Relaxed point defects in Bi6TeO12 (R-3)

Each is one defect in a periodic cell, named by the atoms that it adds and removes. Nearby atoms may have rearranged, and its site needn't be the most stable one. Unless it was free, the lattice is the bulk crystal's, which may come from another functional.

One interstitial Te atom (Bi24O48Te5, charge +4), loosely relaxed in r2SCAN+rVV10:
77
Lattice="-5.2047 9.0149 0 5.2047 9.0149 0 0 6.0099 -12.4231" pbc="T T T"
Te -0.001 5.996 -12.389
Bi 1.486 13.772 -12.357
Bi 0.778 9.849 -12.331
Bi -2.269 12.401 -12.342
O -1.278 10.494 -11.902
O 1.935 11.676 -11.936
O -0.663 13.825 -11.928
O 3.627 15.476 -11.345
O -4.022 16.138 -11.336
O 0.376 22.43 -11.342
O -1.222 16.974 -10.404
O 1.525 17.458 -10.402
O -0.278 19.607 -10.397
O 0.693 10.141 -9.862
O 1.328 13.616 -9.867
O -2.034 12.319 -9.836
Bi -1.409 10.168 -9.45
Bi 2.284 11.719 -9.461
Bi 1.933 7.973 -9.404
Bi -4.476 12.373 -9.393
Bi -0.894 14.118 -9.449
Bi 2.54 15.656 -9.408
Te 0.009 18.011 -9.296
O -0.921 7.992 -8.547
O 3.912 13.129 -8.538
O -2.875 14.921 -8.548
O 0.475 16.453 -8.269
O -1.574 18.371 -8.261
O 1.107 19.209 -8.268
Te 0.002 6.02 -7.956
O -1.12 10.812 -7.27
O 1.584 11.635 -7.285
O -0.467 13.558 -7.28
O 0.594 4.497 -6.798
O -1.574 6.231 -6.781
O 1.017 7.241 -6.781
Bi -0.853 8.482 -6.174
Te 0.001 12.002 -6.222
Bi 3.492 13.013 -6.194
Bi -2.627 14.518 -6.179
Bi 2.938 9.404 -6.036
Bi -3.696 10.77 -6.041
Bi 0.785 15.837 -6.041
O -3.197 8.668 -5.782
O 4.502 10.885 -5.774
O -1.28 16.448 -5.762
O 0.478 10.447 -5.152
O 1.105 13.197 -5.159
O -1.584 12.358 -5.147
O -1.119 4.772 -4.13
O 1.617 5.631 -4.126
O -0.496 7.579 -4.121
O -3.926 10.464 -3.765
O 0.627 16.189 -3.757
O 3.299 9.363 -3.747
Bi -2.929 8.554 -3.168
Bi 4.456 11.197 -3.171
Bi -1.527 16.263 -3.166
Te -0.002 5.991 -3.117
Bi 0.783 9.796 -2.956
Bi -2.306 12.424 -2.953
Bi 1.532 13.79 -2.963
O -1.31 10.44 -2.559
O 2.012 11.657 -2.585
O -0.69 13.895 -2.57
O 1.104 7.202 -2.056
O 0.479 4.433 -2.041
O -1.598 6.339 -2.044
O -0.442 1.537 -1.06
O 4.087 7.835 -1.06
O -3.641 8.617 -1.063
O 0.662 10.183 -0.607
O -1.936 12.335 -0.59
O 1.26 13.507 -0.619
Bi -1.501 10.193 -0.228
Bi 2.313 11.615 -0.233
Bi -0.815 14.198 -0.236

One interstitial Te atom (Bi24O48Te5, charge +5, atomic moments summing to 0.9 μB), loosely relaxed in r2SCAN+rVV10:
77
Lattice="-5.2047 9.0149 0 5.2047 9.0149 0 0 6.0099 -12.4231" pbc="T T T"
Bi 0.777 9.851 -12.352
Bi -2.257 12.405 -12.353
Bi 1.485 13.765 -12.362
Te -0.002 24.023 -12.419
O -1.261 10.515 -11.809
O 1.917 11.672 -11.832
O -0.653 13.82 -11.823
O 3.589 15.423 -11.395
O -4.044 16.204 -11.402
O 0.437 22.418 -11.396
O -1.216 16.946 -10.411
O 1.539 17.478 -10.413
O -0.3 19.607 -10.412
O 0.75 10.128 -9.802
O -2.033 12.287 -9.792
O 1.266 13.628 -9.813
Bi 1.798 7.983 -9.456
Bi 2.287 11.694 -9.456
Bi -0.87 14.145 -9.452
Bi -1.428 10.182 -9.448
Bi -4.386 12.454 -9.449
Bi 2.589 15.563 -9.447
Te 0.005 18.01 -9.314
O -0.622 7.749 -8.774
O -3.33 14.709 -8.785
O 3.968 13.545 -8.741
O 0.428 16.436 -8.282
O -1.567 18.424 -8.275
O 1.153 19.171 -8.285
Te 0.007 5.988 -7.853
O -1.138 10.836 -7.27
O 1.584 11.616 -7.277
O -0.44 13.579 -7.272
O 0.549 4.439 -6.72
O -1.589 6.3 -6.707
O 1.081 7.228 -6.733
Te 0.001 12.008 -6.233
Bi -0.808 8.486 -6.095
Bi 2.934 9.379 -6.081
Bi -3.717 10.783 -6.085
Bi 3.458 13.05 -6.096
Bi -2.635 14.472 -6.092
Bi 0.81 15.846 -6.08
O -3.163 8.686 -5.784
O 4.471 10.901 -5.779
O -1.277 16.416 -5.767
O 0.389 10.433 -5.142
O -1.564 12.453 -5.142
O 1.168 13.141 -5.148
O -1.15 4.791 -4.115
O 1.626 5.596 -4.117
O -0.454 7.606 -4.114
O 3.31 9.351 -3.753
O -3.941 10.463 -3.773
O 0.634 16.204 -3.762
Bi -2.943 8.578 -3.182
Bi 4.445 11.168 -3.18
Bi -1.5 16.265 -3.174
Te 0.003 5.996 -3.104
Bi 0.805 9.819 -2.94
Bi -2.298 12.395 -2.935
Bi 1.502 13.802 -2.942
O -1.284 10.455 -2.553
O 1.989 11.675 -2.578
O -0.689 13.869 -2.563
O 0.462 4.443 -2.039
O -1.572 6.369 -2.037
O 1.121 7.179 -2.05
O -0.459 1.533 -1.071
O 4.089 7.822 -1.064
O -3.638 8.626 -1.075
O 0.68 10.16 -0.583
O -1.961 12.334 -0.566
O 1.273 13.532 -0.592
Bi -1.496 10.201 -0.198
Bi 2.306 11.615 -0.204
Bi -0.809 14.193 -0.203

One interstitial Te atom (Bi24O48Te5, charge +3, atomic moments summing to 0.9 μB), loosely relaxed in r2SCAN+rVV10:
77
Lattice="-5.2047 9.0149 0 5.2047 9.0149 0 0 6.0099 -12.4231" pbc="T T T"
Bi 1.482 13.781 -12.352
Te 5.204 15.009 -12.392
Bi 0.793 9.846 -12.331
Bi -2.271 12.392 -12.343
O -1.274 10.486 -11.887
O 1.946 11.679 -11.916
O -0.672 13.832 -11.913
O 3.465 15.49 -11.331
O -3.916 16.275 -11.324
O 0.428 22.28 -11.33
O -1.237 16.995 -10.385
O 1.51 17.446 -10.386
O -0.255 19.607 -10.383
O 0.707 10.147 -9.863
O 1.309 13.614 -9.867
O -2.03 12.305 -9.841
Bi -1.405 10.152 -9.455
Bi 2.299 11.727 -9.461
Bi -0.912 14.125 -9.45
Bi 1.911 8.006 -9.379
Bi -4.437 12.361 -9.378
Bi 2.512 15.636 -9.388
Te 0.006 18.013 -9.286
O -0.892 7.99 -8.542
O 3.898 13.167 -8.526
O -2.904 14.882 -8.543
O 0.4 16.437 -8.263
O -1.553 18.453 -8.258
O 1.158 19.156 -8.263
Te -0.004 6.01 -7.944
O -1.116 10.813 -7.28
O 1.582 11.633 -7.29
O -0.465 13.555 -7.288
O 0.578 4.503 -6.76
O 1.015 7.22 -6.751
O -1.559 6.239 -6.747
Bi -0.847 8.477 -6.174
Te 0.001 12.001 -6.226
Bi 3.491 13.017 -6.189
Bi -2.632 14.517 -6.18
Bi -3.696 10.766 -6.053
Bi 0.784 15.841 -6.052
Bi 2.943 9.407 -6.049
O -3.202 8.665 -5.823
O 4.508 10.88 -5.814
O -1.275 16.458 -5.803
O 0.472 10.448 -5.155
O -1.58 12.36 -5.153
O 1.106 13.19 -5.161
O -1.138 4.792 -4.126
O 1.612 5.604 -4.125
O -0.466 7.587 -4.12
O 3.305 9.364 -3.759
O -3.929 10.459 -3.775
O 0.626 16.196 -3.768
Bi -2.909 8.558 -3.178
Bi 4.445 11.211 -3.18
Bi -1.533 16.246 -3.179
Te 0.001 5.991 -3.118
Bi 1.53 13.793 -2.958
Bi 0.786 9.796 -2.949
Bi -2.307 12.423 -2.95
O -1.31 10.436 -2.565
O 2.013 11.66 -2.586
O -0.694 13.901 -2.578
O 1.113 7.193 -2.059
O 0.474 4.433 -2.046
O -1.591 6.349 -2.046
O -0.515 1.574 -1.094
O 4.097 7.748 -1.092
O -3.573 8.657 -1.094
O 0.668 10.171 -0.615
O -1.95 12.338 -0.607
O 1.269 13.52 -0.632
Bi -1.529 10.2 -0.209
Bi 2.322 11.592 -0.215
Bi -0.799 14.223 -0.221

O in place of one Bi atom (Bi23O49Te4, charge +1), loosely relaxed in r2SCAN+rVV10:
76
Lattice="-5.2047 9.0149 0 5.2047 9.0149 0 0 6.0099 -12.4231" pbc="T T T"
Bi 1.527 13.805 -12.321
Bi 0.787 9.824 -12.238
Bi -2.25 12.421 -12.246
O 1.928 11.683 -11.866
O -0.65 13.921 -11.865
O -1.262 10.502 -11.771
O 3.628 15.263 -11.426
O -4.059 16.175 -11.391
O 0.533 22.474 -11.428
O -1.145 16.795 -10.4
O 1.512 17.666 -10.376
O -0.571 19.551 -10.404
O -1.975 12.417 -9.886
O 1.268 13.58 -9.924
O 0.711 10.224 -9.776
Bi 2.302 11.68 -9.451
Bi -0.789 14.281 -9.498
Bi 1.384 7.752 -9.265
Bi -1.432 10.276 -9.298
Te -0.074 18.029 -9.332
Bi -4.444 12.87 -9.205
Bi 2.871 15.529 -9.21
O -0.71 7.91 -8.971
O 3.966 13.671 -8.659
O -3.334 14.698 -8.715
O 0.385 16.437 -8.261
O -1.634 18.397 -8.257
O 1.024 19.223 -8.27
O -0.979 11.226 -7.328
O 1.727 11.941 -7.227
O -0.29 13.927 -7.174
O 2.529 15.211 -6.89
O -4.517 13.027 -6.789
O 1.103 7.346 -6.251
Bi 3.637 13.309 -6.338
Bi -2.904 14.422 -6.3
Bi -3.791 10.75 -6.161
Te 0.11 12.24 -6.164
Bi 0.687 15.808 -6.175
Bi 2.885 9.45 -6.098
O -0.216 7.108 -5.755
O -1.322 16.388 -5.808
O 4.462 10.878 -5.728
O 1.61 17.639 -5.71
O 0.747 10.815 -5.07
O -1.469 12.575 -5.106
O 1.134 13.584 -5.127
O -0.262 7.481 -4.365
O -1.123 4.808 -4.11
O 1.613 5.403 -4.136
O 0.658 16.051 -3.841
O 3.295 9.313 -3.743
O -3.942 10.522 -3.709
Bi -2.967 8.609 -3.39
Bi -1.535 16.193 -3.253
Bi 4.415 11.177 -3.227
Te 0.068 5.887 -3.059
Bi 0.81 9.932 -3.005
Bi -2.265 12.416 -2.976
Bi 1.547 13.874 -2.905
O -1.282 10.457 -2.627
O 1.987 11.719 -2.54
O -0.634 13.861 -2.516
O 1.222 7.12 -2.115
O 0.45 4.363 -1.963
O -1.447 6.485 -2.046
O 4.128 7.78 -1.169
O -3.644 8.66 -1.205
O -0.473 1.546 -1.082
O 0.654 10.208 -0.6
O -1.957 12.354 -0.558
O 1.283 13.536 -0.477
Bi -1.521 10.222 -0.173
Bi 2.276 11.625 -0.071
Bi -0.793 14.194 -0.127
Te 0.008 17.995 -0.07

O in place of one Bi atom (Bi23O49Te4, charge +3, atomic moments summing to 1.8 μB), loosely relaxed in r2SCAN+rVV10:
76
Lattice="-5.2047 9.0149 0 5.2047 9.0149 0 0 6.0099 -12.4231" pbc="T T T"
Bi 1.548 13.834 -12.349
Bi 0.787 9.83 -12.221
Bi -2.231 12.42 -12.249
O -1.26 10.504 -11.752
O 1.895 11.712 -11.797
O -0.615 13.899 -11.837
O 3.607 15.272 -11.389
O -4.064 16.182 -11.386
O 0.54 22.487 -11.409
O -1.209 16.767 -10.372
O 1.49 17.56 -10.362
O -0.593 19.51 -10.407
O -1.986 12.423 -9.888
O 1.418 13.754 -9.889
O 0.733 10.194 -9.748
Bi 2.338 11.654 -9.466
Bi -0.785 14.334 -9.515
Bi 1.408 7.737 -9.286
Bi -1.434 10.287 -9.309
Te -0.09 17.997 -9.323
Bi -4.366 12.861 -9.214
Bi 2.893 15.458 -9.211
O -0.727 7.857 -8.938
O -3.23 14.694 -8.679
O 4.018 13.681 -8.641
O 0.369 16.4 -8.262
O -1.666 18.38 -8.255
O 1.012 19.199 -8.284
O -0.999 11.233 -7.338
O 1.722 11.967 -7.233
O -0.369 13.944 -7.179
O 2.498 15.154 -6.989
O -4.444 12.991 -6.781
Bi 3.662 13.266 -6.362
Bi -2.821 14.356 -6.261
O 1.061 7.363 -6.243
Bi -3.783 10.711 -6.17
Te 0.095 12.255 -6.192
Bi 0.683 15.788 -6.17
Bi 2.89 9.452 -6.083
O 4.441 10.901 -5.769
O -1.356 16.35 -5.821
O -0.203 7.226 -5.746
O 1.634 17.598 -5.726
O -1.528 12.651 -5.166
O 1.107 13.623 -5.157
O 0.685 10.855 -5.061
O -0.228 7.548 -4.359
O -1.084 4.847 -4.161
O 1.631 5.456 -4.141
O 3.308 9.318 -3.766
O 0.642 16.05 -3.846
O -3.962 10.508 -3.728
Bi -2.982 8.605 -3.383
Bi 4.409 11.176 -3.21
Bi -1.546 16.195 -3.24
Te 0.081 5.871 -3.044
Bi 0.795 9.953 -3.001
Bi -2.293 12.417 -2.956
Bi 1.528 13.877 -2.905
O -1.3 10.467 -2.624
O 1.985 11.725 -2.539
O -0.648 13.856 -2.517
O -1.436 6.465 -2.058
O 1.219 7.123 -2.123
O 0.48 4.349 -1.969
O -3.658 8.675 -1.201
O -0.507 1.542 -1.06
O 4.108 7.786 -1.137
O 0.647 10.203 -0.613
O -1.982 12.35 -0.566
O 1.279 13.542 -0.473
Bi -1.534 10.213 -0.198
Bi 2.27 11.623 -0.073
Bi -0.79 14.182 -0.131
Te 0.003 17.994 -0.058

O in place of one Bi atom (Bi23O49Te4, charge -1), loosely relaxed in r2SCAN+rVV10:
76
Lattice="-5.2047 9.0149 0 5.2047 9.0149 0 0 6.0099 -12.4231" pbc="T T T"
Bi 0.78 9.816 -12.257
Bi -2.252 12.425 -12.27
Bi 1.519 13.802 -12.319
O 1.932 11.678 -11.911
O -0.646 13.893 -11.911
O -1.267 10.503 -11.841
O 3.66 15.347 -11.424
O -4.04 16.226 -11.357
O 0.535 22.505 -11.394
O -1.161 16.914 -10.414
O 1.537 17.734 -10.416
O -0.491 19.64 -10.399
O -1.922 12.374 -9.878
O 1.246 13.526 -9.929
O 0.679 10.177 -9.836
Bi 2.297 11.639 -9.455
Bi -0.792 14.218 -9.459
Bi -1.467 10.206 -9.309
Te -0.039 18.074 -9.342
Bi 1.403 7.776 -9.24
Bi -4.434 12.859 -9.18
Bi 2.879 15.483 -9.18
O -0.696 7.87 -8.966
O 3.92 13.534 -8.795
O -3.31 14.715 -8.727
O 0.408 16.507 -8.301
O -1.586 18.483 -8.257
O 1.094 19.237 -8.265
O -1.076 10.954 -7.259
O 1.622 11.793 -7.294
O -0.438 13.652 -7.299
O 2.774 15.197 -6.975
O -4.569 13.154 -6.808
Bi 3.602 13.305 -6.376
O 1.051 7.381 -6.267
Bi -2.911 14.491 -6.286
Te 0.032 12.104 -6.206
Bi 0.76 15.848 -6.171
Bi 2.884 9.454 -6.095
Bi -3.712 10.74 -6.122
O -0.25 7.167 -5.742
O 4.548 10.779 -5.655
O -1.457 16.516 -5.703
O -3.401 8.679 -5.635
O 1.132 13.344 -5.163
O 0.594 10.659 -5.089
O -1.536 12.505 -5.123
O -0.245 7.524 -4.333
O -1.143 4.847 -4.165
O 1.587 5.424 -4.134
O 3.249 9.375 -3.649
O -3.903 10.551 -3.644
O 0.651 16.19 -3.594
Bi -2.935 8.619 -3.349
Bi 4.436 11.197 -3.252
Bi -1.51 16.265 -3.271
Te 0.039 5.901 -3.072
Bi 0.803 9.919 -3.013
Bi -2.273 12.437 -2.975
Bi 1.512 13.855 -2.99
O -1.252 10.535 -2.565
O 1.957 11.718 -2.562
O -0.641 13.867 -2.554
O -1.51 6.443 -2.067
O 1.147 7.133 -2.085
O 0.41 4.371 -1.991
O -0.416 1.585 -1.085
O 4.135 7.829 -1.134
O -3.595 8.705 -1.122
O 0.671 10.204 -0.552
O -1.936 12.388 -0.537
O 1.287 13.552 -0.537
Bi -1.501 10.258 -0.144
Bi 2.289 11.636 -0.103
Bi -0.774 14.23 -0.144
Te -5.179 9.014 -0.048

O in place of one Bi atom (Bi23O49Te4, charge -3), loosely relaxed in r2SCAN+rVV10:
76
Lattice="-5.2047 9.0149 0 5.2047 9.0149 0 0 6.0099 -12.4231" pbc="T T T"
Bi 0.752 9.793 -12.286
Bi 1.512 13.777 -12.265
Bi -2.284 12.383 -12.211
O 1.93 11.636 -11.854
O -0.671 13.862 -11.894
O -1.292 10.447 -11.788
O 3.621 15.33 -11.45
O -4.068 16.193 -11.377
O 0.464 22.471 -11.374
O -1.135 16.872 -10.416
O 1.534 17.722 -10.393
O -0.515 19.6 -10.396
O 1.24 13.461 -9.881
O 0.685 10.148 -9.805
O -1.867 12.332 -9.832
Bi 2.288 11.599 -9.431
Bi -0.825 14.207 -9.422
Bi -1.456 10.176 -9.277
Te -0.052 18.051 -9.33
O -0.786 7.888 -9.157
Bi -4.417 12.835 -9.174
Bi 2.838 15.456 -9.196
Bi 1.334 7.753 -9.086
O 3.957 13.578 -8.775
O -3.169 14.602 -8.849
O 0.396 16.5 -8.275
O -1.619 18.432 -8.258
O 1.055 19.223 -8.238
O 1.629 11.791 -7.261
O -0.42 13.674 -7.259
O -1.062 10.987 -7.232
O 2.758 15.237 -6.953
O 0.669 6.929 -6.935
O 0.904 8.393 -6.791
O -4.549 13.131 -6.832
Bi 3.637 13.349 -6.355
Bi -2.951 14.564 -6.276
Te 0.041 12.12 -6.175
Bi 2.83 9.495 -6.09
Bi -3.692 10.763 -6.097
Bi 0.749 15.84 -6.144
O -1.593 16.51 -5.703
O -3.418 8.682 -5.615
O 4.618 10.846 -5.61
O -1.514 12.501 -5.08
O 1.147 13.37 -5.147
O 0.624 10.704 -5.034
O -1.176 4.942 -4.166
O 1.529 5.579 -4.153
O -0.442 7.663 -3.915
O 3.288 9.359 -3.595
O -3.865 10.569 -3.629
O 0.642 16.159 -3.62
Bi -2.892 8.575 -3.353
Bi 4.448 11.204 -3.265
Bi -1.516 16.257 -3.238
Te -0.02 6.044 -3.049
Bi 0.75 9.808 -3.022
Bi -2.286 12.426 -2.965
Bi 1.543 13.816 -2.952
O -1.272 10.51 -2.564
O 1.969 11.691 -2.527
O -0.636 13.837 -2.512
O 0.424 4.418 -2.023
O -1.58 6.284 -1.903
O 1.22 7.073 -1.944
O -0.422 1.561 -1.104
O 4.136 7.796 -1.115
O -3.604 8.639 -1.104
O 0.641 10.158 -0.538
O -1.964 12.353 -0.532
O 1.267 13.513 -0.499
Bi -1.541 10.219 -0.109
Bi 2.274 11.583 -0.115
Bi -0.791 14.207 -0.14
Te -5.18 9.003 -0.033

O in place of one Bi atom (Bi23O49Te4, charge -5), loosely relaxed in r2SCAN+rVV10:
76
Lattice="-5.2047 9.0149 0 5.2047 9.0149 0 0 6.0099 -12.4231" pbc="T T T"
Bi 0.774 9.769 -12.386
Bi 1.509 13.788 -12.404
Bi -2.308 12.325 -12.308
Bi -1.568 16.157 -12.336
O 1.916 11.613 -11.984
O -0.643 13.699 -11.985
O -1.281 10.441 -11.819
O 3.597 15.274 -11.464
O -4.18 16.214 -11.397
O 0.449 22.438 -11.359
O 1.682 17.782 -10.358
O -0.315 19.664 -10.369
O -1.07 16.994 -10.278
O 1.276 13.496 -10.007
O 0.698 10.197 -9.887
O -1.891 12.358 -9.856
Bi 2.328 11.628 -9.574
Bi -0.766 14.186 -9.54
Bi -1.446 10.188 -9.382
Te 0.098 18.111 -9.28
Bi 1.453 7.825 -9.162
Bi -4.404 12.846 -9.206
Bi 2.918 15.463 -9.188
O -0.683 7.866 -9.021
O 3.935 13.506 -8.874
O -3.233 14.699 -8.931
O 0.528 16.545 -8.244
O -1.437 18.583 -8.198
O 1.249 19.251 -8.194
O 1.626 11.855 -7.49
O -0.34 13.731 -7.411
O -1.072 11.044 -7.297
O 1.449 7.613 -6.93
O -4.575 13.277 -6.869
O 2.966 15.204 -6.949
Bi 3.652 13.242 -6.404
Bi -2.947 14.698 -6.396
Te 0.106 12.164 -6.318
Bi 2.943 9.355 -6.122
Bi 0.835 15.76 -6.135
Bi -3.579 10.713 -6.014
O 4.646 10.772 -5.602
O -1.313 16.456 -5.623
O 1.75 17.657 -5.602
O 0.908 10.752 -5.301
O 1.286 13.343 -5.282
O -1.302 12.775 -5.159
O -1.561 10.24 -4.427
O 1.503 5.695 -4.289
O -1.137 4.792 -4.24
O -0.647 7.516 -4.062
O 3.255 9.223 -3.653
O 0.688 15.95 -3.661
O -4.017 10.496 -3.55
Bi -2.835 8.557 -3.401
Bi 0.411 9.688 -3.44
Bi 4.34 11.083 -3.289
Bi -1.466 16.13 -3.284
Bi -2.152 12.036 -3.155
Te -0.047 5.956 -3.144
Bi 1.487 13.658 -2.983
O 1.658 11.496 -2.518
O -0.649 13.659 -2.487
O 0.494 4.375 -2.135
O 1.085 7.115 -2.085
O -1.615 6.141 -1.985
O -1.23 10.325 -2.034
O -0.497 1.46 -1.146
O -1.032 16.722 -1.14
O -3.594 8.595 -1.043
O 1.27 13.445 -0.523
O -2.004 12.272 -0.355
Bi 2.221 11.471 -0.175
Bi -0.809 14.098 -0.175
O 0.644 10.035 -0.069
Te 0.012 17.965 -0.046

O in place of one Bi atom (Bi23O49Te4, charge +2, atomic moments summing to 0.9 μB), loosely relaxed in r2SCAN+rVV10:
76
Lattice="-5.2047 9.0149 0 5.2047 9.0149 0 0 6.0099 -12.4231" pbc="T T T"
Bi 1.535 13.811 -12.314
Bi 0.792 9.815 -12.226
Bi -2.253 12.418 -12.242
O 1.926 11.683 -11.856
O -0.646 13.921 -11.868
O -1.256 10.499 -11.765
O 3.639 15.251 -11.412
O -4.045 16.165 -11.386
O 0.554 22.472 -11.416
O -1.163 16.8 -10.397
O 1.503 17.66 -10.382
O -0.58 19.552 -10.401
O -1.984 12.42 -9.904
O 1.289 13.596 -9.921
O 0.729 10.201 -9.772
Bi 2.314 11.676 -9.466
Bi -0.783 14.294 -9.522
Bi 1.409 7.753 -9.275
Bi -1.428 10.262 -9.314
Te -0.076 18.029 -9.331
Bi -4.412 12.867 -9.198
Bi 2.884 15.527 -9.201
O -0.686 7.905 -8.948
O 3.993 13.674 -8.631
O -3.278 14.691 -8.637
O 0.384 16.436 -8.261
O -1.638 18.401 -8.25
O 1.023 19.228 -8.277
O -1 11.244 -7.349
O 1.716 11.953 -7.226
O -0.357 13.945 -7.167
O 2.516 15.187 -6.884
O -4.465 13.009 -6.756
Bi 3.621 13.289 -6.357
Bi -2.845 14.368 -6.276
O 1.091 7.357 -6.228
Bi -3.78 10.727 -6.165
Te 0.091 12.243 -6.181
Bi 0.679 15.807 -6.175
Bi 2.904 9.451 -6.096
O -1.362 16.352 -5.833
O -0.189 7.192 -5.745
O 4.459 10.874 -5.745
O 1.615 17.625 -5.716
O -1.529 12.635 -5.159
O 0.67 10.814 -5.074
O 1.111 13.576 -5.137
O -0.241 7.532 -4.365
O -1.101 4.834 -4.131
O 1.616 5.445 -4.146
O 0.641 16.048 -3.859
O 3.297 9.311 -3.76
O -3.951 10.515 -3.712
Bi -2.981 8.606 -3.383
Bi 4.412 11.169 -3.218
Bi -1.548 16.191 -3.238
Te 0.075 5.871 -3.04
Bi 0.799 9.946 -2.999
Bi -2.285 12.414 -2.953
Bi 1.533 13.873 -2.909
O -1.295 10.465 -2.635
O 1.984 11.722 -2.556
O -0.645 13.856 -2.526
O -1.434 6.486 -2.057
O 1.226 7.115 -2.119
O 0.469 4.347 -1.966
O 4.131 7.766 -1.156
O -3.644 8.655 -1.203
O -0.475 1.536 -1.078
O 0.65 10.212 -0.612
O -1.97 12.356 -0.572
O 1.285 13.538 -0.489
Bi -1.526 10.219 -0.18
Bi 2.271 11.627 -0.07
Bi -0.791 14.192 -0.127
Te 0.011 17.986 -0.064

O in place of one Bi atom (Bi23O49Te4, charge +4, atomic moments summing to 0.9 μB), loosely relaxed in r2SCAN+rVV10:
76
Lattice="-5.2047 9.0149 0 5.2047 9.0149 0 0 6.0099 -12.4231" pbc="T T T"
Bi 1.553 13.831 -12.355
Bi -2.218 12.422 -12.258
Bi 0.794 9.826 -12.235
O -0.605 13.895 -11.852
O 1.893 11.709 -11.774
O -1.248 10.503 -11.743
O 3.609 15.266 -11.386
O 0.572 22.494 -11.377
O -4.056 16.183 -11.348
O -1.234 16.779 -10.358
O 1.475 17.557 -10.35
O -0.612 19.523 -10.394
O -2.004 12.436 -9.906
O 1.447 13.781 -9.889
O 0.77 10.14 -9.741
Bi 2.36 11.64 -9.476
Bi -0.769 14.364 -9.537
Bi -1.429 10.274 -9.324
Te -0.109 18.004 -9.313
Bi 1.403 7.782 -9.247
Bi -4.314 12.861 -9.196
Bi 2.907 15.456 -9.218
O -0.733 7.878 -8.937
O 4.069 13.707 -8.635
O -3.121 14.694 -8.508
O 0.992 19.222 -8.288
O 0.343 16.412 -8.243
O -1.691 18.38 -8.235
O -1.004 11.24 -7.366
O 1.719 11.983 -7.223
O -0.443 13.964 -7.202
O 2.477 15.13 -7.019
O -4.366 13.035 -6.726
Bi 3.679 13.3 -6.37
O 1.11 7.289 -6.29
Bi -2.803 14.407 -6.254
Bi -3.789 10.697 -6.164
Te 0.07 12.279 -6.23
Bi 0.663 15.76 -6.159
Bi 2.832 9.506 -6.074
O -0.154 7.142 -5.777
O 4.419 10.931 -5.789
O -1.454 16.21 -5.842
O 1.572 17.588 -5.724
O -1.596 12.764 -5.244
O 1.062 13.644 -5.177
O 0.598 10.907 -5.041
O -0.179 7.508 -4.398
O -1.053 4.806 -4.161
O 1.687 5.456 -4.168
O 0.609 16.048 -3.86
O 3.321 9.307 -3.808
O -3.971 10.503 -3.731
Bi -3 8.596 -3.382
Bi 4.402 11.173 -3.203
Bi -1.568 16.188 -3.197
Te 0.093 5.877 -3.069
Bi 0.774 9.947 -2.994
Bi -2.307 12.418 -2.938
Bi 1.521 13.865 -2.907
O -1.322 10.436 -2.614
O 1.978 11.717 -2.546
O -0.655 13.855 -2.516
O -1.423 6.447 -2.073
O 1.241 7.114 -2.137
O 0.547 4.355 -2
O -3.643 8.687 -1.183
O 4.133 7.77 -1.106
O -0.504 1.537 -1.048
O 0.646 10.199 -0.627
O -1.993 12.347 -0.589
O 1.283 13.544 -0.488
Bi -1.539 10.202 -0.195
Bi 2.257 11.617 -0.066
Bi -0.785 14.179 -0.13
Te 0.018 17.998 -0.037

O in place of one Bi atom (Bi23O49Te4, charge -2, atomic moments summing to 0.9 μB), loosely relaxed in r2SCAN+rVV10:
76
Lattice="-5.2047 9.0149 0 5.2047 9.0149 0 0 6.0099 -12.4231" pbc="T T T"
Bi 0.749 9.832 -12.298
Bi 1.506 13.791 -12.276
Bi -2.297 12.386 -12.216
O 1.928 11.653 -11.855
O -0.671 13.855 -11.882
O -1.295 10.459 -11.794
O 3.64 15.344 -11.45
O -4.055 16.195 -11.389
O 0.457 22.471 -11.37
O -1.161 16.867 -10.42
O 1.524 17.71 -10.409
O -0.524 19.592 -10.394
O 1.234 13.484 -9.867
O 0.671 10.176 -9.811
O -1.905 12.348 -9.81
Bi 2.28 11.611 -9.432
Bi -0.818 14.202 -9.436
Bi -1.464 10.179 -9.282
Te -0.051 18.039 -9.338
Bi 1.38 7.74 -9.248
Bi -4.434 12.835 -9.171
Bi 2.866 15.466 -9.184
O -0.74 7.885 -9.112
O 3.945 13.559 -8.759
O -3.261 14.652 -8.815
O 0.418 16.486 -8.293
O -1.619 18.405 -8.25
O 1.05 19.211 -8.246
O 1.62 11.804 -7.264
O -0.474 13.656 -7.265
O -1.074 10.951 -7.218
O 0.817 7.124 -6.919
O 2.826 15.242 -6.94
O -4.55 13.132 -6.797
Bi 3.628 13.323 -6.356
O 0.767 8.36 -6.349
Te 0.03 12.111 -6.185
Bi -2.901 14.492 -6.238
Bi 0.784 15.826 -6.152
Bi 2.919 9.486 -6.075
Bi -3.662 10.734 -6.114
O 4.588 10.821 -5.652
O -1.548 16.494 -5.719
O -3.382 8.668 -5.62
O 1.124 13.37 -5.158
O -1.551 12.524 -5.108
O 0.614 10.706 -5.037
O -1.163 4.924 -4.176
O 1.533 5.624 -4.165
O -0.498 7.66 -3.906
O 3.306 9.362 -3.662
O -3.876 10.574 -3.667
O 0.645 16.152 -3.641
Bi -2.885 8.574 -3.362
Bi -1.505 16.241 -3.251
Bi 4.448 11.21 -3.244
Te -0.034 6.046 -3.054
Bi 0.757 9.801 -3.043
Bi -2.294 12.423 -2.955
Bi 1.537 13.811 -2.951
O -1.265 10.514 -2.582
O 1.983 11.681 -2.532
O -0.646 13.846 -2.522
O 0.435 4.422 -2.037
O -1.597 6.255 -1.906
O 1.188 7.088 -1.949
O -0.421 1.556 -1.11
O 4.12 7.797 -1.127
O -3.613 8.637 -1.098
O 0.648 10.153 -0.549
O -1.962 12.348 -0.549
O 1.263 13.513 -0.517
Bi -1.524 10.215 -0.134
Bi 2.277 11.583 -0.122
Bi -0.797 14.202 -0.137
Te 0.015 18.002 -0.047
